Relaxed structures from a DFT study of an interstitial O2 molecule in amorphous InGaZnO4

They can include metastable forms and reference structures, such as a clean host or a free molecule. Learned potentials proposed many of the starting structures, and made any amorphous part.

A periodic cell (Ga24In24O98Zn24, net moment 2 μB), relaxed in r2SCAN:
170
Lattice="12.9211 0 0 0 12.9211 0 0 0 12.9211" pbc="T T T"
O 8.396 3.714 0.138
O 3.673 12.333 0.061
Ga 8.917 6.882 0.189
O 3.018 6.686 0.346
O 8.509 8.687 0.271
Ga 9.933 0.092 0.397
In 3.72 4.651 0.402
Zn 11.582 5.118 0.655
O 11.596 9.85 0.764
O 1.369 11.214 0.898
O 5.864 4.688 0.993
O 5.878 7.745 1.006
Ga 4.033 8.198 1.034
O 6.444 1.515 1.054
In 12.37 7.991 1.121
O 3.51 2.475 1.281
O 9.555 1.569 1.42
O 0.583 2.513 1.408
In 6.884 9.663 1.368
Ga 12.553 11.255 1.394
O 11.488 12.78 1.437
Ga 7.938 2.488 1.466
O 0.049 6.067 1.566
Ga 6.469 6.193 1.842
O 8.304 6.238 1.82
In 11.504 2.385 1.905
O 4.424 9.849 1.966
In 3.137 11.507 1.984
Zn 4.939 1.488 2.316
Ga 2.029 3.143 2.29
O 2.842 4.81 2.336
Zn 1.772 6.593 2.375
O 10.985 4.344 2.458
O 0.965 8.554 2.485
O 3.667 7.415 2.758
O 9.99 9.335 2.792
O 9.747 10.51 2.936
O 3.78 0.13 3.136
Zn 9.486 5.391 3.088
O 7.185 10.56 3.094
O 8.152 3.031 3.184
O 12.506 11.037 3.256
Zn 12.27 5.506 3.637
O 4.978 2.818 3.7
O 6.04 5.901 3.658
O 10.794 6.839 3.663
Ga 0.765 9.767 3.825
In 11.175 12.511 3.841
O 11.489 1.674 3.896
Zn 3.885 5.839 3.882
O 2.438 10.658 3.919
O 9.078 0.096 3.97
O 1.904 2.68 4.05
In 3.881 9.111 3.956
Zn 9.488 2.014 4.191
O 1.129 6.059 4.23
In 6.655 3.827 4.311
O 8.241 8.062 4.585
Ga 7.236 9.594 4.587
O 8.443 5.187 4.824
Ga 3.557 2.972 4.857
Ga 7.237 6.59 4.976
Ga 10.113 7.781 5.036
In 2.889 12.693 4.993
O 0.858 0.167 5.099
O 5.495 9.439 5.232
Ga 7.82 12.581 5.181
In 0.191 2.353 5.258
O 11.998 4.236 5.311
O 6.065 0.041 5.441
O 3.837 4.704 5.417
O 3.303 7.717 5.426
O 0.571 8.861 5.445
Ga 1.52 7.267 5.491
O 10.625 9.394 5.689
O 7.768 10.777 5.879
O 11.198 12.129 5.871
O 3.588 1.549 6.031
O 9.416 2.635 6.004
O 6.328 3.399 6.267
In 10.048 4.569 6.27
O 6.318 6.721 6.503
O 10.387 6.679 6.537
In 5.491 11.171 6.647
O 3.438 11.551 6.647
Ga 12.808 12.583 6.609
Zn 4.779 7.934 6.758
In 9.674 11.034 6.783
In 5.696 1.548 6.942
O 1.545 3.537 6.914
Zn 0.032 4.901 6.888
O 8.606 12.894 6.885
In 12.212 9.218 7.062
O 12.81 1.414 7.154
In 2.966 5.102 7.239
O 1.179 6.454 7.16
Zn 6.585 4.991 7.322
Ga 9.03 1.654 7.465
O 0.34 11.091 7.59
Zn 2.403 1.961 7.705
O 8.578 5.049 7.889
O 11.475 4.279 8.043
O 3.782 6.846 8.045
O 8.525 8.405 8.015
O 5.379 9.532 7.993
Ga 9.272 6.781 8.052
Zn 2.206 11.115 8.115
O 5.775 12.588 8.2
O 10.761 10.268 8.319
O 7.468 1.993 8.445
O 4.357 2.029 8.484
Zn 12.049 2.432 8.569
Zn 1.787 7.685 8.712
O 10.278 1.666 8.781
O 2.158 0.377 8.89
Zn 6.884 8.73 8.869
O 2.651 9.394 8.901
O 12.835 8.497 8.968
O 6.004 4.882 9.122
Zn 7.367 0.126 9.232
O 3.115 4.355 9.224
Zn 7.866 3.758 9.429
In 4.218 0.166 9.531
Zn 9.473 9.458 9.531
O 10.295 6.655 9.586
Ga 4.317 9.529 9.571
Ga 10.927 4.909 9.693
O 8.94 12.047 9.74
In 12.325 10.57 9.758
In 4.464 6.244 9.915
In 4.857 3.324 10.03
O 11.952 12.675 9.964
Ga 10.235 0.359 10.058
O 0.357 2.493 10.08
Ga 0.764 0.458 10.195
O 5.343 8.128 10.299
O 9.592 3.918 10.439
In 1.406 4.476 10.378
O 2.296 6.641 10.396
O 7.802 9.5 10.413
O 1.178 11.371 10.399
O 4.104 11.168 10.454
O 12.479 5.413 10.591
In 11.856 7.507 10.743
O 10.904 9.427 10.914
O 6.774 3.13 11.087
O 6.545 12.779 11.067
O 4.385 1.558 11.179
Zn 7.856 11.252 11.343
O 4.835 4.935 11.543
O 9.926 1.152 11.723
Zn 6.845 8.313 11.704
O 7.563 6.336 11.931
Ga 2.116 7.587 11.947
O 1.07 0.756 11.995
Ga 9.761 3.003 12.006
In 2.333 10.918 11.961
Zn 6.298 1.478 12.054
O 2.124 3.636 12.146
O 0.395 8.103 12.112
Zn 5.233 11.679 12.059
Ga 6.782 4.654 12.228
Zn 0.275 2.579 12.275
O 3.19 9.066 12.382
O 6.314 10.219 12.456
In 2.884 1.433 12.583
Zn 9.996 9.825 12.628
O 11.434 3.339 12.756
O 10.742 6.778 12.816
O 9.064 11.52 12.877

A periodic cell (Ga24In24O98Zn24, net moment 2 μB), relaxed in HSE06:
170
Lattice="12.9211 0 0 0 12.9211 0 0 0 12.9211" pbc="T T T"
O 8.38 3.687 0.132
O 3.67 12.323 0.059
Ga 8.914 6.883 0.18
O 8.511 8.685 0.257
Ga 9.962 0.097 0.394
In 3.703 4.662 0.387
O 3.026 6.696 0.353
Zn 11.569 5.137 0.674
O 11.616 9.845 0.755
O 1.376 11.23 0.902
O 5.841 4.703 0.968
O 5.868 7.747 1.044
O 6.443 1.514 1.053
In 12.397 7.999 1.091
Ga 4.024 8.197 1.061
O 3.494 2.466 1.273
O 9.573 1.57 1.419
O 0.568 2.527 1.426
In 6.891 9.636 1.363
Ga 12.562 11.25 1.396
O 11.496 12.769 1.443
Ga 7.944 2.467 1.467
O 0.035 6.09 1.58
Ga 6.469 6.183 1.834
O 8.299 6.23 1.805
In 11.498 2.416 1.917
O 4.399 9.844 1.982
In 3.136 11.503 1.986
Zn 4.932 1.499 2.32
Ga 2.03 3.136 2.289
O 2.833 4.805 2.316
Zn 1.757 6.601 2.398
O 10.972 4.355 2.466
O 0.956 8.569 2.479
O 3.654 7.416 2.788
O 9.984 9.322 2.815
O 9.785 10.492 2.862
O 3.786 0.117 3.134
Zn 9.479 5.415 3.097
O 7.207 10.515 3.078
O 8.132 2.989 3.191
O 12.509 11.044 3.254
O 6.046 5.871 3.646
O 4.963 2.842 3.697
Zn 12.256 5.527 3.657
O 10.77 6.832 3.705
Zn 3.898 5.792 3.839
Ga 0.765 9.773 3.823
In 11.19 12.528 3.821
O 11.498 1.678 3.889
O 2.433 10.661 3.915
O 9.098 0.083 3.976
In 3.874 9.121 3.969
O 1.906 2.69 4.052
Zn 9.492 2.003 4.2
O 1.119 6.079 4.243
In 6.659 3.804 4.314
O 8.224 8.047 4.613
Ga 7.235 9.59 4.589
O 8.426 5.167 4.827
Ga 3.553 2.981 4.868
Ga 7.223 6.57 4.973
In 2.894 12.709 4.981
O 0.881 0.188 5.108
Ga 10.087 7.759 5.078
O 5.494 9.471 5.222
Ga 7.843 12.572 5.189
In 0.195 2.363 5.256
O 11.988 4.229 5.318
O 3.802 4.716 5.419
O 0.556 8.869 5.441
O 6.098 0.043 5.466
Ga 1.52 7.285 5.499
O 3.277 7.792 5.463
O 10.619 9.36 5.728
O 11.229 12.079 5.829
O 7.793 10.773 5.868
O 3.602 1.553 6.029
O 9.403 2.631 6.011
O 6.299 3.394 6.259
In 10.04 4.55 6.28
O 6.299 6.707 6.489
O 10.354 6.64 6.553
In 5.491 11.18 6.641
O 3.451 11.565 6.616
Ga 12.807 12.593 6.59
Zn 4.77 7.929 6.763
In 9.698 11.029 6.762
In 5.7 1.547 6.949
O 1.542 3.526 6.915
Zn 0.026 4.897 6.889
O 8.651 12.88 6.876
O 12.748 1.418 7.115
In 12.226 9.253 7.062
In 2.946 5.103 7.241
O 1.179 6.451 7.156
Zn 6.575 4.983 7.324
Ga 9.042 1.638 7.47
O 0.345 11.112 7.583
Zn 2.432 1.971 7.718
O 8.565 5.028 7.904
O 11.47 4.278 8.048
O 3.777 6.828 8.047
O 8.53 8.372 8.047
O 5.384 9.543 7.984
Ga 9.266 6.75 8.075
Zn 2.217 11.098 8.059
O 5.761 12.585 8.201
O 10.764 10.292 8.318
O 7.473 1.981 8.429
O 4.373 2.023 8.491
Zn 12.053 2.428 8.565
Zn 1.796 7.685 8.715
O 10.274 1.677 8.793
O 2.163 0.38 8.903
Zn 6.889 8.757 8.865
O 2.661 9.401 8.878
O 12.838 8.515 8.953
O 5.978 4.882 9.119
Zn 7.353 0.126 9.239
O 3.091 4.335 9.211
Zn 7.875 3.74 9.434
In 4.215 0.168 9.536
Zn 9.486 9.443 9.525
O 10.308 6.643 9.593
Ga 4.319 9.537 9.556
Ga 10.939 4.902 9.701
In 12.324 10.581 9.757
O 8.936 12.082 9.753
In 4.47 6.25 9.908
In 4.842 3.334 10.026
O 11.957 12.681 9.957
Ga 10.243 0.371 10.065
O 0.36 2.493 10.076
Ga 0.768 0.457 10.204
O 5.337 8.136 10.285
In 1.409 4.462 10.38
O 2.319 6.645 10.398
O 7.808 9.53 10.403
O 4.098 11.17 10.444
O 1.153 11.371 10.442
O 9.605 3.919 10.452
O 12.501 5.42 10.562
In 11.874 7.508 10.716
O 10.922 9.416 10.9
O 6.756 3.143 11.077
O 6.532 12.783 11.076
O 4.373 1.565 11.17
Zn 7.867 11.275 11.349
O 4.812 4.935 11.529
O 9.958 1.162 11.732
Zn 6.856 8.336 11.683
O 7.552 6.336 11.935
Ga 2.134 7.586 11.945
O 1.084 0.777 11.995
Ga 9.771 3.008 12.019
In 2.333 10.917 11.971
Zn 5.23 11.66 12.05
Zn 6.288 1.49 12.051
O 2.118 3.648 12.15
O 0.404 8.072 12.093
Ga 6.771 4.656 12.222
Zn 0.281 2.586 12.295
O 3.177 9.072 12.399
O 6.321 10.215 12.469
In 2.895 1.421 12.581
Zn 10.013 9.822 12.623
O 11.436 3.356 12.769
O 10.735 6.78 12.813
O 9.104 11.528 12.855

A periodic cell (Ga24In24O98Zn24, charge -1, net moment 1 μB), relaxed in r2SCAN:
170
Lattice="12.9211 0 0 0 12.9211 0 0 0 12.9211" pbc="T T T"
O 3.665 12.344 0.099
O 8.415 3.711 0.162
Ga 8.899 6.851 0.199
O 8.478 8.647 0.321
Ga 9.986 0.121 0.433
In 3.723 4.672 0.417
O 2.924 6.668 0.353
Zn 11.606 5.118 0.678
O 5.77 7.613 0.724
O 1.357 11.2 0.94
O 5.86 4.666 0.981
Ga 3.985 8.183 0.977
O 11.486 9.789 1.019
O 6.479 1.532 1.094
O 3.516 2.478 1.328
In 12.266 7.939 1.339
O 9.592 1.574 1.48
Ga 7.975 2.503 1.516
O 0.58 2.554 1.453
In 6.797 9.407 1.498
Ga 12.553 11.176 1.505
O 11.493 12.722 1.519
O 0.068 6.025 1.643
Ga 6.393 6.217 1.831
O 8.243 6.244 1.83
O 4.488 9.867 1.877
In 11.507 2.432 1.969
In 3.145 11.498 2.029
Ga 2.041 3.171 2.325
Zn 4.969 1.52 2.36
O 2.871 4.823 2.365
Zn 1.801 6.623 2.398
O 10.967 4.386 2.496
O 0.954 8.563 2.554
O 3.676 7.43 2.71
O 9.308 10.676 2.827
O 7.994 10.567 2.974
Zn 9.501 5.484 3.091
O 3.847 0.116 3.172
O 8.19 3.064 3.227
O 6.448 8.404 3.362
O 12.573 11.056 3.367
O 5.997 5.781 3.613
O 10.891 6.982 3.565
Zn 12.313 5.537 3.66
O 5.035 2.813 3.767
In 11.082 12.469 3.812
O 11.512 1.664 3.932
Zn 3.924 5.865 3.902
In 4.191 9.076 3.899
Ga 0.88 9.791 3.898
O 2.584 10.614 3.941
O 9.049 0.203 4.032
O 1.923 2.71 4.083
Zn 9.541 2.086 4.248
O 1.179 6.111 4.277
In 6.707 3.88 4.366
Ga 7.305 9.581 4.62
Ga 7.207 6.819 4.713
O 8.446 5.337 4.785
Ga 3.588 2.995 4.879
O 8.471 8.166 4.899
Ga 10.283 7.851 5.045
In 2.95 12.696 5.036
O 0.936 0.204 5.142
O 5.546 9.951 5.197
In 0.206 2.37 5.284
O 12.001 4.281 5.309
Ga 7.901 12.68 5.346
O 3.819 4.726 5.449
O 3.461 7.734 5.388
Ga 1.659 7.319 5.51
O 0.748 8.923 5.545
O 6.151 0.173 5.558
O 10.862 9.439 5.715
O 7.936 10.846 5.803
O 11.201 12.206 5.862
O 3.62 1.592 6.072
O 9.418 2.706 6.066
O 6.362 3.534 6.335
In 10.026 4.661 6.263
O 6.316 6.858 6.313
O 10.549 6.735 6.555
Ga 12.826 12.603 6.592
In 5.464 11.31 6.74
Zn 4.798 7.968 6.822
In 9.774 10.993 6.775
O 3.42 11.694 6.798
Zn 0.035 4.977 6.876
In 5.749 1.678 7.009
O 1.525 3.562 6.971
O 8.702 12.908 7.029
In 12.345 9.23 7.149
O 12.81 1.43 7.173
O 1.23 6.504 7.173
In 2.975 5.104 7.279
Zn 6.616 5.221 7.279
Ga 9.091 1.702 7.535
O 0.348 11.151 7.634
Zn 2.425 1.972 7.719
O 8.602 5.206 7.871
Ga 9.365 6.917 8.025
O 5.4 9.563 8.002
O 11.491 4.324 8.051
O 3.809 6.854 8.074
O 8.589 8.529 8.059
Zn 2.189 11.195 8.239
O 5.822 12.655 8.288
O 10.806 10.287 8.38
O 4.377 2.068 8.529
O 7.513 2.052 8.489
Zn 12.086 2.488 8.577
Zn 1.799 7.711 8.757
O 10.327 1.707 8.857
Zn 6.923 8.808 8.887
O 2.678 9.418 8.89
O 2.187 0.445 8.977
O 6.027 4.942 9.093
O 12.869 8.532 9.08
Zn 7.424 0.162 9.287
O 3.116 4.389 9.267
Zn 7.853 3.876 9.411
In 4.259 0.206 9.604
O 10.329 6.717 9.595
Ga 4.33 9.561 9.586
Zn 9.463 9.625 9.627
Ga 10.935 4.964 9.693
In 12.321 10.599 9.843
O 8.967 12.058 9.824
In 4.879 3.377 10.049
In 4.466 6.289 9.956
Ga 10.259 0.382 10.116
O 0.356 2.524 10.123
O 11.974 12.696 10.061
Ga 0.772 0.514 10.238
O 5.348 8.168 10.324
O 9.588 3.981 10.441
In 1.401 4.504 10.415
O 2.268 6.67 10.428
O 1.216 11.387 10.402
O 7.766 9.548 10.473
O 4.133 11.183 10.506
O 12.471 5.44 10.64
In 11.809 7.547 10.851
O 10.891 9.488 11.024
O 6.783 3.161 11.094
O 6.528 12.806 11.112
O 4.399 1.614 11.229
Zn 7.84 11.286 11.445
O 4.834 4.97 11.548
O 9.951 1.199 11.767
Zn 6.826 8.329 11.751
O 7.613 6.303 11.888
O 1.079 0.776 12.043
Ga 9.774 3.049 12
Ga 2.01 7.592 11.986
In 2.332 10.948 12
Zn 6.313 1.516 12.092
Zn 5.253 11.662 12.148
O 2.125 3.652 12.181
Ga 6.803 4.661 12.249
Zn 0.283 2.602 12.324
O 0.308 8.102 12.263
O 3.127 9.06 12.375
In 2.897 1.451 12.622
O 6.4 10.29 12.634
O 11.439 3.356 12.787
Zn 9.964 9.831 12.79
O 9.147 11.572 12.843
O 10.727 6.759 12.873

A periodic cell (Ga24In24O98Zn24, charge -1, net moment 1 μB), relaxed in HSE06:
170
Lattice="12.9211 0 0 0 12.9211 0 0 0 12.9211" pbc="T T T"
O 3.664 12.331 0.096
O 8.4 3.685 0.156
Ga 8.895 6.858 0.191
O 8.471 8.649 0.322
Ga 10.013 0.128 0.436
In 3.708 4.682 0.401
O 2.928 6.676 0.357
Zn 11.582 5.146 0.699
O 5.761 7.614 0.742
O 1.369 11.212 0.947
O 5.838 4.678 0.957
Ga 3.979 8.182 0.999
O 11.519 9.797 0.984
O 6.479 1.53 1.096
O 3.501 2.465 1.321
In 12.324 7.968 1.264
O 9.612 1.582 1.479
Ga 7.981 2.486 1.52
O 0.567 2.567 1.47
In 6.787 9.387 1.51
Ga 12.567 11.182 1.508
O 11.501 12.716 1.529
O 0.049 6.062 1.648
Ga 6.394 6.208 1.822
O 8.239 6.238 1.814
O 4.486 9.86 1.891
In 11.501 2.472 1.981
In 3.155 11.489 2.03
Ga 2.043 3.163 2.323
O 2.862 4.819 2.343
Zn 4.964 1.527 2.366
Zn 1.789 6.629 2.413
O 10.952 4.405 2.501
O 0.954 8.581 2.536
O 3.664 7.435 2.73
O 9.283 10.643 2.815
O 7.99 10.539 2.964
Zn 9.491 5.516 3.109
O 3.848 0.104 3.169
O 8.169 3.03 3.235
O 6.443 8.393 3.377
O 12.576 11.058 3.363
O 5.996 5.765 3.599
O 10.853 6.958 3.633
Zn 12.298 5.572 3.679
O 5.02 2.832 3.763
In 11.112 12.496 3.796
O 11.52 1.678 3.925
Zn 3.927 5.831 3.869
In 4.192 9.082 3.911
Ga 0.883 9.794 3.89
O 2.585 10.613 3.93
O 9.073 0.185 4.035
O 1.924 2.723 4.085
Zn 9.537 2.073 4.257
O 1.175 6.134 4.282
In 6.704 3.871 4.361
Ga 7.306 9.58 4.623
Ga 7.185 6.812 4.714
O 8.419 5.323 4.791
Ga 3.585 3.003 4.889
O 8.447 8.155 4.921
In 2.951 12.708 5.022
O 0.953 0.224 5.14
Ga 10.25 7.831 5.098
O 5.557 9.999 5.166
In 0.21 2.384 5.279
O 11.997 4.278 5.315
Ga 7.921 12.664 5.345
O 3.448 7.788 5.409
O 3.792 4.737 5.451
Ga 1.662 7.336 5.515
O 0.738 8.931 5.537
O 6.181 0.172 5.581
O 10.852 9.405 5.761
O 7.972 10.838 5.792
O 11.234 12.167 5.824
O 3.631 1.595 6.068
O 9.416 2.702 6.072
O 6.341 3.519 6.318
In 10.02 4.645 6.27
O 6.298 6.838 6.31
O 10.511 6.696 6.582
Ga 12.832 12.615 6.572
In 5.452 11.317 6.731
Zn 4.789 7.949 6.832
In 9.801 11.001 6.759
O 3.422 11.704 6.768
Zn 0.031 4.972 6.879
In 5.755 1.672 7.012
O 1.527 3.553 6.968
O 8.742 12.9 7.011
O 12.77 1.437 7.136
In 12.361 9.27 7.149
O 1.234 6.502 7.166
In 2.957 5.103 7.279
Zn 6.611 5.197 7.275
Ga 9.101 1.689 7.536
O 0.351 11.173 7.626
Zn 2.454 1.976 7.728
O 8.591 5.171 7.887
O 5.401 9.568 7.988
O 11.49 4.319 8.057
O 3.803 6.834 8.08
Ga 9.352 6.875 8.056
O 8.585 8.482 8.106
Zn 2.194 11.197 8.211
O 5.807 12.643 8.291
O 10.803 10.314 8.382
O 7.518 2.038 8.473
O 4.396 2.059 8.535
Zn 12.092 2.479 8.571
Zn 1.802 7.711 8.759
O 10.327 1.711 8.862
Zn 6.92 8.828 8.896
O 2.682 9.425 8.871
O 2.196 0.436 8.988
O 6.008 4.937 9.089
O 12.868 8.548 9.062
Zn 7.408 0.163 9.293
O 3.097 4.365 9.253
Zn 7.859 3.857 9.416
In 4.262 0.208 9.612
O 10.337 6.692 9.608
Ga 4.328 9.568 9.568
Zn 9.47 9.598 9.622
Ga 10.95 4.947 9.703
In 12.31 10.607 9.848
O 8.962 12.097 9.838
In 4.479 6.292 9.949
In 4.867 3.384 10.043
Ga 10.268 0.394 10.123
O 0.366 2.517 10.117
O 11.979 12.7 10.057
Ga 0.777 0.511 10.247
O 5.342 8.177 10.313
In 1.408 4.487 10.414
O 2.294 6.669 10.423
O 1.192 11.38 10.438
O 9.602 3.972 10.455
O 7.766 9.581 10.472
O 4.127 11.182 10.494
O 12.498 5.442 10.61
In 11.823 7.544 10.819
O 10.902 9.472 11.012
O 6.765 3.171 11.086
O 6.516 12.808 11.123
O 4.387 1.619 11.222
O 4.81 4.969 11.533
Zn 7.853 11.31 11.457
O 9.988 1.207 11.778
Zn 6.826 8.367 11.752
O 7.604 6.301 11.894
O 1.093 0.792 12.044
Ga 9.786 3.05 12.017
Ga 2.039 7.591 11.973
In 2.329 10.945 12.009
Zn 6.302 1.526 12.093
Zn 5.25 11.639 12.137
O 2.121 3.66 12.183
Ga 6.797 4.661 12.245
O 0.328 8.085 12.215
Zn 0.291 2.608 12.345
O 3.121 9.067 12.394
In 2.908 1.436 12.621
O 6.408 10.289 12.66
O 11.444 3.378 12.799
Zn 9.969 9.83 12.792
O 9.18 11.584 12.835
O 10.721 6.773 12.86

A periodic cell (Ga24In24O98Zn24, charge -2), relaxed in r2SCAN:
170
Lattice="12.9211 0 0 0 12.9211 0 0 0 12.9211" pbc="T T T"
O 3.674 12.352 0.082
Ga 10.081 0.138 0.202
O 8.415 3.7 0.174
Ga 8.92 6.848 0.178
O 2.989 6.709 0.292
O 8.504 8.651 0.319
In 3.726 4.697 0.375
Zn 11.636 5.066 0.661
O 5.818 7.676 0.722
O 11.734 0.005 0.987
O 5.838 4.725 0.964
Ga 4.026 8.22 0.963
O 11.521 9.863 1.028
O 1.36 11.21 0.992
O 6.471 1.521 1.074
O 9.6 1.482 1.349
O 3.545 2.498 1.281
In 12.261 7.968 1.304
O 0.613 2.565 1.379
Ga 8.018 2.421 1.501
Ga 12.518 11.346 1.488
O 0.088 6.043 1.59
In 6.903 9.445 1.6
O 8.249 6.221 1.791
Ga 6.396 6.261 1.844
In 11.546 2.242 1.919
O 4.544 9.871 1.919
In 3.176 11.486 2.013
Zn 4.968 1.511 2.34
Ga 2.053 3.172 2.274
O 2.862 4.834 2.321
O 11.003 4.291 2.412
Zn 1.805 6.649 2.388
O 0.942 8.564 2.543
O 3.692 7.422 2.678
O 9.238 10.254 2.944
Zn 9.529 5.383 2.981
O 3.817 0.13 3.144
O 8.236 2.862 3.244
O 7.809 10.658 3.152
O 10.872 6.94 3.435
O 6.491 8.258 3.393
O 12.495 11.106 3.356
Zn 12.328 5.511 3.569
O 5.986 5.684 3.582
O 5.058 2.776 3.767
Ga 0.849 9.829 3.848
O 11.564 1.637 3.884
Zn 3.946 5.83 3.862
In 4.214 9.047 3.901
O 2.586 10.599 3.92
O 9.082 0.004 4.049
O 1.927 2.705 4.035
In 10.571 11.364 4.203
Zn 9.676 1.838 4.254
In 6.787 3.813 4.318
O 1.17 6.14 4.252
O 8.457 5.335 4.674
Ga 7.176 6.81 4.654
Ga 7.369 9.573 4.69
Ga 3.586 2.981 4.842
Ga 10.259 7.876 4.869
O 8.452 8.132 5.042
In 2.958 12.649 5.017
In 0.162 2.305 5.144
O 0.943 0.118 5.153
O 12.044 4.309 5.232
Ga 7.756 12.62 5.212
O 10.928 9.509 5.331
O 5.587 9.802 5.273
O 5.982 0.041 5.447
O 3.832 4.703 5.424
O 3.455 7.727 5.373
Ga 1.642 7.361 5.479
O 0.749 8.978 5.527
O 9.435 2.781 5.94
O 3.577 1.569 6.029
O 7.947 10.873 5.98
In 10.087 4.71 6.103
O 11.01 12.177 6.102
O 6.43 3.419 6.292
O 6.279 6.752 6.255
O 10.58 6.831 6.45
Ga 12.738 12.612 6.545
Zn 0.085 4.98 6.788
Zn 4.846 7.955 6.78
In 5.488 11.248 6.761
O 3.439 11.653 6.787
O 8.364 0.328 6.872
In 5.671 1.601 6.921
O 1.55 3.611 6.983
In 12.171 9.292 7
O 12.854 1.458 7.095
O 1.256 6.518 7.134
Zn 6.63 5.136 7.219
In 3.005 5.137 7.25
In 9.464 11.521 7.394
Ga 8.921 1.969 7.458
Zn 2.328 1.949 7.635
O 0.259 11.147 7.609
O 8.647 5.153 7.754
Ga 9.363 6.865 7.9
O 11.506 4.38 7.965
O 3.836 6.886 8.056
O 8.446 8.367 8.129
O 5.372 9.553 8.05
Zn 2.123 11.134 8.118
O 10.667 10.136 8.313
O 5.796 12.694 8.264
O 4.322 2.083 8.467
Zn 12.088 2.542 8.458
O 10.3 1.785 8.65
O 7.45 2.197 8.578
Zn 1.74 7.737 8.704
O 2.117 0.4 8.882
O 2.622 9.436 8.918
O 12.807 8.543 8.952
Zn 6.829 8.71 8.985
O 6.058 4.966 9.061
Zn 7.325 0.358 9.348
O 3.16 4.439 9.258
O 8.968 12.192 9.421
In 4.154 0.203 9.506
Zn 7.844 3.989 9.459
O 10.341 6.751 9.502
Ga 10.937 4.987 9.608
Zn 9.481 9.207 9.638
Ga 4.274 9.576 9.605
In 12.247 10.573 9.745
Ga 10.236 0.51 9.947
In 4.439 6.295 9.943
O 11.908 12.711 9.912
O 0.331 2.51 10.043
In 4.917 3.367 9.989
Ga 0.725 0.485 10.165
O 9.591 4.045 10.413
In 1.407 4.482 10.352
O 2.242 6.715 10.393
O 5.302 8.19 10.377
O 1.106 11.378 10.414
O 7.784 9.531 10.485
O 4.118 11.22 10.497
O 12.483 5.432 10.558
In 11.882 7.514 10.788
O 10.898 9.406 10.988
O 6.774 3.175 11.117
O 6.638 12.784 11.136
O 4.438 1.569 11.154
Zn 7.831 11.224 11.423
O 4.841 4.964 11.507
O 9.829 1.257 11.579
Zn 6.805 8.363 11.831
O 1.149 0.769 11.94
O 7.629 6.301 11.866
Ga 9.764 3.091 11.971
Ga 2.041 7.644 11.96
In 2.255 11.016 12.012
Zn 6.324 1.512 12.081
O 2.145 3.644 12.117
Zn 5.258 11.651 12.124
O 0.325 8.117 12.233
Zn 0.293 2.563 12.278
Ga 6.803 4.673 12.269
O 3.121 9.135 12.392
In 2.94 1.471 12.569
O 9.306 11.568 12.571
O 11.451 3.317 12.713
O 6.44 10.33 12.711
O 10.749 6.739 12.845
Zn 10.015 9.803 12.786
